Relaxed crystal structures

SnTaO4 (I-42m), relaxed in r2SCAN+rVV10:
{"group": "I-42m", "cell": {"a": 4.787, "c": 14.644}, "sites": [["Sn", "4e", 0, 0, 0.0952], ["Ta", "4e", 0, 0, 0.315], ["O", "8i", 0.2001, 0.2001, 0.3998], ["O", "8i", 0.2004, 0.2004, 0.2002]]}

SnTaO4 (C2/c), relaxed in r2SCAN+rVV10:
{"group": "C2/c", "cell": {"a": 22.713, "b": 4.859, "c": 5.583, "beta": 99.97}, "sites": [["Sn", "4e", 0, 0.7299, 0.25], ["Sn", "4c", 0.25, 0.25, 0], ["Ta", "8f", 0.1298, 0.2529, 0.2499], ["O", "8f", 0.056, 0.4229, 0.1263], ["O", "8f", 0.1094, 0.0405, 0.4998], ["O", "8f", 0.1675, 0.5562, 0.4607], ["O", "8f", 0.2154, 0.078, 0.281]]}

SnTaO4 (C2/c), relaxed in r2SCAN+rVV10:
{"group": "C2/c", "cell": {"a": 10.084, "b": 11.374, "c": 5.233, "beta": 93.46}, "sites": [["Sn", "4e", 0, 0.6353, 0.25], ["Sn", "4e", 0, 0.173, 0.25], ["Ta", "8f", 0.2668, 0.4115, 0.227], ["O", "8f", 0.1264, 0.0582, 0.0902], ["O", "8f", 0.1687, 0.4614, 0.5115], ["O", "8f", 0.1315, 0.3018, 0.121], ["O", "8f", 0.1077, 0.1902, 0.5942]]}

SnTaO4 (Pnna), relaxed in r2SCAN+rVV10:
{"group": "Pnna", "cell": {"a": 5.653, "b": 22.467, "c": 4.78}, "sites": [["Sn", "4c", 0.25, 0, 0.7341], ["Sn", "4d", 0.8039, 0.25, 0.25], ["Ta", "8e", 0.1379, 0.1302, 0.2503], ["O", "8e", 0.0803, 0.0574, 0.4334], ["O", "8e", 0.3807, 0.1066, 0.0137], ["O", "8e", 0.3442, 0.1709, 0.5295], ["O", "8e", 0.087, 0.2113, 0.0351]]}

SnTaO4 (C2), relaxed in r2SCAN+rVV10:
{"group": "C2", "cell": {"a": 22.968, "b": 4.842, "c": 5.561, "beta": 98.91}, "sites": [["Sn", "2a", 0, 0.73, 0], ["Sn", "2b", 0, 0.2676, 0.5], ["Sn", "4c", 0.1293, 0.729, 0.4781], ["Ta", "4c", 0.2482, 0.2221, 0.7514], ["Ta", "4c", 0.1269, 0.2359, -0.0206], ["O", "4c", 0.0573, 0.4207, 0.8707], ["O", "4c", 0.0522, 0.5662, 0.3579], ["O", "4c", 0.1131, 0.0587, 0.2573], ["O", "4c", 0.1119, 0.9404, 0.7643], ["O", "4c", 0.1724, 0.5556, 0.1932], ["O", "4c", 0.1726, 0.4202, 0.7013], ["O", "4c", 0.2206, 0.0517, 0.0264], ["O", "4c", 0.2198, 0.9205, 0.5248]]}

SnTaO4 (C2/c), relaxed in r2SCAN+rVV10:
{"group": "C2/c", "cell": {"a": 67.336, "b": 4.843, "c": 5.575, "beta": 90.58}, "sites": [["Sn", "4e", 0, 0.7318, 0.25], ["Sn", "8f", 0.1274, 0.2316, 0.2316], ["Sn", "8f", 0.2107, 0.7466, 0.815], ["Sn", "4c", 0.25, 0.25, 0], ["Ta", "8f", 0.0433, 0.2564, 0.1581], ["Ta", "8f", 0.0842, 0.2437, 0.823], ["Ta", "8f", 0.1706, 0.754, 0.1434], ["O", "8f", 0.0185, 0.4211, 0.0907], ["O", "8f", 0.0366, 0.042, 0.4241], ["O", "8f", 0.0558, 0.5625, 0.3434], ["O", "8f", 0.0717, 0.9374, 0.6377], ["O", "8f", 0.0908, 0.4578, 0.5567], ["O", "8f", 0.1089, 0.0796, 0.8902], ["O", "8f", 0.1461, 0.9252, 0.0692], ["O", "8f", 0.1638, 0.5391, 0.4061], ["O", "8f", 0.1833, 0.0553, 0.3308], ["O", "8f", 0.199, 0.5759, 0.1181], ["O", "8f", 0.2223, 0.067, 0.0157], ["O", "8f", 0.2384, 0.5658, 0.7991]]}

SnTaO4 (P2/c), relaxed in r2SCAN+rVV10:
{"group": "P2/c", "cell": {"a": 10.264, "b": 5.695, "c": 5.227, "beta": 86.92}, "sites": [["Sn", "2e", 0, 0.2016, 0.75], ["Sn", "2f", 0.5, 0.8313, 0.25], ["Ta", "4g", 0.2612, 0.3238, 0.2762], ["O", "4g", 0.1381, 0.1054, 0.3839], ["O", "4g", 0.1722, 0.4185, 0.9799], ["O", "4g", 0.3936, 0.1151, 0.097], ["O", "4g", 0.374, 0.6173, 0.0856]]}

CaSnTa2O8 (C2/c), no spin, relaxed in r2SCAN+rVV10:
{"group": "C2/c", "cell": {"a": 21.878, "b": 4.886, "c": 5.603, "beta": 100.65}, "sites": [["Ca", "4e", 0, 0.7543, 0.25], ["Sn", "4c", 0.25, 0.25, 0], ["Ta", "8f", 0.1254, 0.251, 0.2573], ["O", "8f", 0.0549, 0.4245, 0.118], ["O", "8f", 0.0941, 0.0344, 0.486], ["O", "8f", 0.1667, 0.5454, 0.4707], ["O", "8f", 0.2111, 0.0554, 0.2615]]}

CaSnTa2O8 (C2/c), no spin, relaxed in r2SCAN+rVV10:
{"group": "C2/c", "cell": {"a": 9.77, "b": 11.429, "c": 5.194, "beta": 93.37}, "sites": [["Ca", "4e", 0, 0.6293, 0.25], ["Sn", "4e", 0, 0.1727, 0.25], ["Ta", "8f", 0.2602, 0.4108, 0.2248], ["O", "8f", 0.132, 0.0576, 0.0932], ["O", "8f", 0.1493, 0.4657, 0.4962], ["O", "8f", 0.1268, 0.3007, 0.1094], ["O", "8f", 0.1144, 0.1884, 0.5913]]}

SrSnTa2O8 (C2/c), no spin, relaxed in r2SCAN+rVV10:
{"group": "C2/c", "cell": {"a": 22.085, "b": 4.921, "c": 5.615, "beta": 99.19}, "sites": [["Sr", "4e", 0, 0.7816, 0.25], ["Sn", "4c", 0.25, 0.25, 0], ["Ta", "8f", 0.1277, 0.2524, 0.2683], ["O", "8f", 0.0545, 0.3984, 0.1379], ["O", "8f", 0.1005, 0.05, 0.5159], ["O", "8f", 0.1661, 0.5561, 0.4716], ["O", "8f", 0.2137, 0.0655, 0.2746]]}

SrSnTa2O8 (C2/c), no spin, relaxed in r2SCAN+rVV10:
{"group": "C2/c", "cell": {"a": 9.883, "b": 11.608, "c": 5.272, "beta": 93.46}, "sites": [["Sr", "4e", 0, 0.6303, 0.25], ["Sn", "4e", 0, 0.1719, 0.25], ["Ta", "8f", 0.2634, 0.4126, 0.2244], ["O", "8f", 0.1311, 0.0595, 0.0941], ["O", "8f", 0.1545, 0.4707, 0.4891], ["O", "8f", 0.1319, 0.3001, 0.131], ["O", "8f", 0.1113, 0.1824, 0.5897]]}
